Relaxed surfaces of AcI2 (I4/mmm)

Miller indices refer to the conventional cell with roughly a = 4.1 Å, c = 13.8 Å. A slab's termination, or an adsorbate's site, needn't be the most stable one. Unless it was free, the lattice is the bulk crystal's, which may come from another functional.

A (001) slab (2 Ac and 4 I atoms), relaxed in r2SCAN+rVV10:
6
Lattice="4.0489 0 0 0 4.0489 0 0 0 26.7512" pbc="T T F"
I 0 0 7.889
Ac 2.024 2.024 9.847
I 0 0 11.792
I 2.024 2.024 14.959
Ac 0 0 16.904
I 2.024 2.024 18.862
